Relaxed structures from a DFT study of EtSH adsorbed on bare α-MoO3(010)

They can include metastable forms and reference structures, such as a clean host or a free molecule. Learned potentials proposed many of the starting structures, and made any amorphous part.

A slab (C2H6Mo18O54S), relaxed in r2SCAN+rVV10 with the first 27 atoms held:
81
Lattice="11.0355 0 0 0 11.7096 0 0 0 27" pbc="T T F"
O 2.753 3.767 5
O 6.432 3.767 5
O 10.111 3.767 5
O 2.753 7.671 5
O 6.432 7.671 5
O 10.111 7.671 5
O 2.753 11.574 5
O 6.432 11.574 5
O 10.111 11.574 5
Mo 2.754 3.602 6.657
Mo 6.432 3.602 6.657
Mo 10.111 3.602 6.657
Mo 2.754 7.505 6.657
Mo 6.432 7.505 6.657
Mo 10.111 7.505 6.657
Mo 2.754 11.409 6.657
Mo 6.432 11.409 6.657
Mo 10.111 11.409 6.657
O 2.754 1.868 6.876
O 6.432 1.868 6.876
O 10.111 1.868 6.876
O 2.754 5.771 6.876
O 6.432 5.771 6.876
O 10.111 5.771 6.876
O 2.754 9.674 6.876
O 6.432 9.674 6.876
O 10.111 9.674 6.876
O 0.914 3.899 7.194
O 4.593 3.9 7.192
O 8.272 3.899 7.193
O 0.915 7.802 7.197
O 4.592 7.803 7.196
O 8.271 7.802 7.192
O 0.916 11.705 7.199
O 4.591 11.704 7.195
O 8.272 11.706 7.19
O 2.753 3.9 9.024
O 6.432 3.899 9.031
O 10.111 3.899 9.029
O 2.753 7.803 9.036
O 6.431 7.803 9.029
O 10.11 7.803 9.026
O 2.754 11.705 9.045
O 6.434 11.705 9.02
O 10.111 11.705 9.021
O 0.915 2.023 9.339
O 4.591 2.028 9.333
O 8.272 2.024 9.345
O 0.914 5.928 9.347
O 4.594 5.927 9.345
O 8.271 5.928 9.346
O 8.272 9.831 9.34
O 0.914 9.83 9.353
O 4.593 9.832 9.363
Mo 0.911 0.287 9.561
Mo 4.6 0.292 9.565
Mo 8.272 0.286 9.563
Mo 0.915 4.19 9.564
Mo 4.592 4.189 9.565
Mo 8.272 4.19 9.568
Mo 0.911 8.091 9.568
Mo 4.593 8.092 9.572
Mo 8.27 8.094 9.566
O 0.888 0.132 11.225
O 4.639 0.149 11.227
O 8.274 0.121 11.221
O 0.923 4.019 11.222
O 4.582 4.023 11.224
O 8.273 4.029 11.226
O 0.897 7.924 11.227
O 4.6 7.919 11.23
O 8.273 7.937 11.225
H 2.779 10.171 12.143
H 2.456 1.071 12.877
C 2.876 9.854 13.183
H 2.503 8.83 13.259
H 3.936 9.86 13.437
H 1.028 10.797 13.817
C 2.081 10.768 14.098
S 2.702 0.767 14.161
H 2.137 10.43 15.133

A slab (C2H6Mo18O54S), relaxed in r2SCAN+rVV10 with the first 27 atoms held:
81
Lattice="11.0355 0 0 0 11.7096 0 0 0 27" pbc="T T F"
O 2.753 3.767 5
O 6.432 3.767 5
O 10.111 3.767 5
O 2.753 7.671 5
O 6.432 7.671 5
O 10.111 7.671 5
O 2.753 11.574 5
O 6.432 11.574 5
O 10.111 11.574 5
Mo 2.754 3.602 6.657
Mo 6.432 3.602 6.657
Mo 10.111 3.602 6.657
Mo 2.754 7.505 6.657
Mo 6.432 7.505 6.657
Mo 10.111 7.505 6.657
Mo 2.754 11.409 6.657
Mo 6.432 11.409 6.657
Mo 10.111 11.409 6.657
O 2.754 1.868 6.876
O 6.432 1.868 6.876
O 10.111 1.868 6.876
O 2.754 5.771 6.876
O 6.432 5.771 6.876
O 10.111 5.771 6.876
O 2.754 9.674 6.876
O 6.432 9.674 6.876
O 10.111 9.674 6.876
O 0.914 3.899 7.192
O 4.593 3.899 7.192
O 8.271 3.898 7.194
O 0.915 7.803 7.196
O 4.593 7.804 7.197
O 8.271 7.801 7.193
O 0.916 11.703 7.197
O 4.592 11.704 7.197
O 8.272 11.705 7.193
O 2.754 3.898 9.026
O 6.432 3.899 9.029
O 10.11 3.899 9.029
O 2.754 7.803 9.024
O 6.43 7.802 9.029
O 10.111 7.804 9.031
O 2.756 11.705 9.042
O 6.432 11.706 9.021
O 10.111 11.704 9.03
O 0.915 2.025 9.338
O 4.591 2.029 9.335
O 8.272 2.022 9.349
O 0.916 5.926 9.336
O 4.591 5.928 9.336
O 8.271 5.93 9.347
O 8.27 9.829 9.338
O 0.917 9.83 9.365
O 4.592 9.83 9.367
Mo 0.913 0.29 9.571
Mo 4.597 0.294 9.564
Mo 8.271 0.284 9.565
Mo 0.915 4.19 9.564
Mo 4.593 4.191 9.564
Mo 8.272 4.191 9.568
Mo 0.914 8.089 9.567
Mo 4.592 8.089 9.563
Mo 8.27 8.092 9.568
O 0.899 0.144 11.231
O 4.628 0.144 11.226
O 8.261 0.115 11.224
O 0.917 4.032 11.223
O 4.591 4.034 11.223
O 8.273 4.029 11.226
O 0.918 7.906 11.224
O 4.584 7.908 11.224
O 8.266 7.941 11.227
H 2.929 10.028 12.193
H 5.421 9.803 12.842
C 2.61 9.973 13.236
H 1.577 9.621 13.252
H 3.501 8.027 13.574
H 2.644 10.982 13.647
C 3.501 9.025 14.016
S 5.223 9.592 14.154
H 3.169 8.93 15.05

A slab (C2H6Mo18O54S), relaxed in r2SCAN+rVV10 with the first 27 atoms held:
81
Lattice="11.0355 0 0 0 11.7096 0 0 0 27" pbc="T T F"
O 2.753 3.767 5
O 6.432 3.767 5
O 10.111 3.767 5
O 2.753 7.671 5
O 6.432 7.671 5
O 10.111 7.671 5
O 2.753 11.574 5
O 6.432 11.574 5
O 10.111 11.574 5
Mo 2.754 3.602 6.657
Mo 6.432 3.602 6.657
Mo 10.111 3.602 6.657
Mo 2.754 7.505 6.657
Mo 6.432 7.505 6.657
Mo 10.111 7.505 6.657
Mo 2.754 11.409 6.657
Mo 6.432 11.409 6.657
Mo 10.111 11.409 6.657
O 2.754 1.868 6.876
O 6.432 1.868 6.876
O 10.111 1.868 6.876
O 2.754 5.771 6.876
O 6.432 5.771 6.876
O 10.111 5.771 6.876
O 2.754 9.674 6.876
O 6.432 9.674 6.876
O 10.111 9.674 6.876
O 0.915 3.898 7.196
O 4.593 3.897 7.197
O 8.271 3.898 7.193
O 0.914 7.801 7.194
O 4.593 7.802 7.193
O 8.272 7.801 7.194
O 0.915 11.706 7.195
O 4.593 11.707 7.197
O 8.271 11.705 7.193
O 2.756 3.9 9.033
O 6.431 3.899 9.028
O 10.112 3.898 9.028
O 2.754 7.803 9.025
O 6.432 7.803 9.028
O 10.111 7.802 9.031
O 2.755 11.706 9.028
O 6.431 11.707 9.028
O 10.111 11.708 9.029
O 8.271 2.024 9.344
O 0.916 5.928 9.347
O 4.593 5.929 9.333
O 8.271 5.926 9.345
O 0.914 9.831 9.343
O 4.593 9.83 9.341
O 8.271 9.832 9.345
O 0.918 2.022 9.35
O 4.591 2.024 9.363
Mo 0.914 0.284 9.565
Mo 4.593 0.283 9.566
Mo 8.271 0.286 9.567
Mo 0.913 4.19 9.567
Mo 4.595 4.194 9.562
Mo 8.272 4.189 9.567
Mo 0.915 8.093 9.566
Mo 4.593 8.093 9.562
Mo 8.272 8.093 9.567
O 0.915 0.12 11.226
O 4.593 0.105 11.226
O 8.269 0.127 11.226
O 0.903 4.028 11.227
O 4.6 4.049 11.226
O 8.269 4.027 11.225
O 0.923 7.934 11.226
O 4.588 7.927 11.222
O 8.269 7.933 11.226
H 2.59 2.146 12.26
H 4.156 2.027 13.078
C 3.078 2.057 13.234
H 3.243 4.436 13.382
H 2.837 11.641 13.394
C 2.595 0.823 13.973
H 1.515 0.847 14.12
S 2.678 3.541 14.209
H 3.076 0.738 14.949

A slab (C2H6Mo18O54S), relaxed in r2SCAN+rVV10 with the first 27 atoms held:
81
Lattice="11.0355 0 0 0 11.7096 0 0 0 27" pbc="T T F"
O 2.753 3.767 5
O 6.432 3.767 5
O 10.111 3.767 5
O 2.753 7.671 5
O 6.432 7.671 5
O 10.111 7.671 5
O 2.753 11.574 5
O 6.432 11.574 5
O 10.111 11.574 5
Mo 2.754 3.602 6.657
Mo 6.432 3.602 6.657
Mo 10.111 3.602 6.657
Mo 2.754 7.505 6.657
Mo 6.432 7.505 6.657
Mo 10.111 7.505 6.657
Mo 2.754 11.409 6.657
Mo 6.432 11.409 6.657
Mo 10.111 11.409 6.657
O 2.754 1.868 6.876
O 6.432 1.868 6.876
O 10.111 1.868 6.876
O 2.754 5.771 6.876
O 6.432 5.771 6.876
O 10.111 5.771 6.876
O 2.754 9.674 6.876
O 6.432 9.674 6.876
O 10.111 9.674 6.876
O 0.914 3.898 7.196
O 4.593 3.899 7.193
O 8.272 3.897 7.196
O 0.915 7.802 7.193
O 4.593 7.802 7.194
O 8.271 7.801 7.192
O 0.914 11.707 7.197
O 4.592 11.706 7.191
O 8.272 11.707 7.196
O 2.754 3.899 9.025
O 6.434 3.898 9.03
O 10.111 3.9 9.038
O 2.753 7.803 9.03
O 6.432 7.802 9.03
O 10.112 7.802 9.026
O 2.752 11.707 9.026
O 6.431 11.706 9.022
O 10.111 11.706 9.034
O 0.911 2.024 9.349
O 4.593 2.024 9.342
O 0.914 5.93 9.344
O 4.593 5.926 9.347
O 8.273 5.93 9.343
O 0.913 9.832 9.343
O 4.593 9.832 9.345
O 8.272 9.83 9.332
O 8.275 2.023 9.365
Mo 0.915 0.287 9.562
Mo 4.592 0.286 9.566
Mo 8.267 0.283 9.564
Mo 0.918 4.193 9.566
Mo 4.594 4.189 9.567
Mo 8.271 4.193 9.571
Mo 0.914 8.095 9.566
Mo 4.593 8.094 9.568
Mo 8.272 8.094 9.564
O 0.924 0.121 11.225
O 4.591 0.128 11.225
O 8.242 0.098 11.222
O 0.937 4.033 11.226
O 4.59 4.025 11.225
O 8.261 4.043 11.231
O 0.909 7.937 11.225
O 4.593 7.934 11.226
O 8.279 7.942 11.224
H 10.03 1.872 12.202
H 10.287 10.992 12.895
C 9.994 2.181 13.248
H 10.377 3.202 13.306
H 8.95 2.179 13.56
H 0.831 1.218 13.765
C 10.833 1.257 14.111
S 10.195 11.267 14.206
H 10.844 1.593 15.149

A slab (C2H6Mo18O54S), relaxed in r2SCAN+rVV10 with the first 27 atoms held:
81
Lattice="11.0355 0 0 0 11.7096 0 0 0 27" pbc="T T F"
O 2.753 3.767 5
O 6.432 3.767 5
O 10.111 3.767 5
O 2.753 7.671 5
O 6.432 7.671 5
O 10.111 7.671 5
O 2.753 11.574 5
O 6.432 11.574 5
O 10.111 11.574 5
Mo 2.754 3.602 6.657
Mo 6.432 3.602 6.657
Mo 10.111 3.602 6.657
Mo 2.754 7.505 6.657
Mo 6.432 7.505 6.657
Mo 10.111 7.505 6.657
Mo 2.754 11.409 6.657
Mo 6.432 11.409 6.657
Mo 10.111 11.409 6.657
O 2.754 1.868 6.876
O 6.432 1.868 6.876
O 10.111 1.868 6.876
O 2.754 5.771 6.876
O 6.432 5.771 6.876
O 10.111 5.771 6.876
O 2.754 9.674 6.876
O 6.432 9.674 6.876
O 10.111 9.674 6.876
O 0.915 0.013 7.203
O 4.583 3.889 7.162
O 8.281 3.89 7.155
O 0.915 7.779 7.202
O 4.588 7.796 7.185
O 8.276 7.795 7.185
O 4.588 11.704 7.189
O 8.275 11.703 7.185
O 0.917 3.905 7.307
O 6.431 0.003 9.026
O 2.742 0.073 9.024
O 10.12 0.073 9.022
O 2.771 3.865 8.968
O 6.435 3.928 9.025
O 10.093 3.868 8.95
O 2.725 7.801 9.021
O 6.433 7.831 9.027
O 10.14 7.798 9.022
O 4.582 5.919 9.343
O 8.284 5.917 9.349
O 0.912 9.851 9.313
O 4.607 2.015 9.376
O 8.256 2.019 9.366
Mo 0.913 4.097 9.384
O 4.562 9.804 9.368
O 8.305 9.804 9.366
O 0.915 5.82 9.541
Mo 0.911 0.211 9.606
Mo 4.591 0.239 9.579
Mo 8.27 0.246 9.58
O 0.917 2.06 9.621
Mo 4.596 4.143 9.568
Mo 8.276 4.141 9.572
Mo 4.59 8.033 9.581
Mo 8.274 8.036 9.581
Mo 0.914 8.104 9.573
O 4.547 0.117 11.249
O 8.29 0.12 11.245
O 4.547 4.024 11.237
O 8.352 4.014 11.238
O 4.588 7.898 11.243
O 8.274 7.901 11.243
O 0.918 7.994 11.24
O 0.913 11.674 11.262
O 0.844 4.082 11.428
H 2.72 1.819 11.865
S 0.634 2.791 12.274
C 2.294 2.274 12.76
H 2.848 3.184 12.991
H 0.342 3.375 13.466
H 1.597 0.425 13.654
C 2.211 1.288 13.911
H 3.218 0.927 14.118
H 1.822 1.754 14.818

A slab (C2H6Mo18O54S), relaxed in r2SCAN+rVV10 with the first 27 atoms held:
81
Lattice="11.0355 0 0 0 11.7096 0 0 0 27" pbc="T T F"
O 2.753 3.767 5
O 6.432 3.767 5
O 10.111 3.767 5
O 2.753 7.671 5
O 6.432 7.671 5
O 10.111 7.671 5
O 2.753 11.574 5
O 6.432 11.574 5
O 10.111 11.574 5
Mo 2.754 3.602 6.657
Mo 6.432 3.602 6.657
Mo 10.111 3.602 6.657
Mo 2.754 7.505 6.657
Mo 6.432 7.505 6.657
Mo 10.111 7.505 6.657
Mo 2.754 11.409 6.657
Mo 6.432 11.409 6.657
Mo 10.111 11.409 6.657
O 2.754 1.868 6.876
O 6.432 1.868 6.876
O 10.111 1.868 6.876
O 2.754 5.771 6.876
O 6.432 5.771 6.876
O 10.111 5.771 6.876
O 2.754 9.674 6.876
O 6.432 9.674 6.876
O 10.111 9.674 6.876
O 4.583 3.899 7.149
O 8.28 3.898 7.143
O 4.589 0 7.184
O 0.915 7.78 7.213
O 4.588 7.8 7.186
O 8.276 7.798 7.186
O 0.915 11.708 7.211
O 8.275 11.708 7.182
O 0.916 3.897 7.299
O 2.773 0.071 9.018
O 10.092 0.071 9.023
O 2.838 3.87 8.997
O 6.434 3.921 8.992
O 10.027 3.868 8.983
O 2.748 7.795 9.025
O 6.432 7.83 9.023
O 10.117 7.793 9.025
O 6.431 11.681 9.014
O 4.612 5.941 9.349
O 4.572 9.826 9.347
O 8.293 9.824 9.345
O 4.659 2.03 9.372
O 8.203 2.032 9.368
Mo 0.91 4.046 9.365
O 0.914 5.793 9.45
O 8.253 5.937 9.355
O 0.912 9.826 9.356
Mo 0.914 0.156 9.612
Mo 4.595 0.283 9.565
Mo 8.268 0.286 9.569
O 0.917 2.063 9.552
Mo 4.607 4.194 9.575
Mo 8.261 4.188 9.581
Mo 0.914 8.053 9.572
Mo 4.59 8.082 9.571
Mo 8.274 8.082 9.571
O 4.545 0.124 11.234
O 8.293 0.122 11.233
O 4.591 4.043 11.245
O 8.305 4.035 11.248
O 0.917 7.906 11.233
O 4.583 7.937 11.234
O 8.28 7.939 11.235
O 0.929 11.697 11.273
O 0.877 4.082 11.432
H 2.739 1.826 11.91
S 0.662 2.816 12.3
C 2.315 2.295 12.799
H 2.875 3.204 13.018
H 0.367 3.409 13.489
H 1.607 0.462 13.715
C 2.227 1.322 13.962
H 3.231 0.956 14.176
H 1.84 1.802 14.862
